Relaxed crystal structures

CsFeO2 (Immm), relaxed in r2SCAN+U:
{"group": "Immm", "cell": {"a": 6.282, "b": 10.793, "c": 5.027}, "sites": [["Cs", "4g", 0, 0.3207, 0], ["Fe", "4i", 0, 0, 0.2494], ["O", "4e", 0.2222, 0, 0], ["O", "4h", 0, 0.1311, 0.5]]}

Rb2FeO3 (Ama2), relaxed in r2SCAN+U:
{"group": "Ama2", "cell": {"a": 5.72, "b": 13.328, "c": 6.009}, "sites": [["Rb", "4b", 0.25, 0.9153, 0.674], ["Rb", "4b", 0.25, 0.778, 0.154], ["Fe", "4b", 0.25, 0.0773, 0.1705], ["O", "4a", 0, 0, 0.0691], ["O", "4b", 0.25, 0.0921, 0.4561], ["O", "4b", 0.25, 0.2017, 1.0793]]}
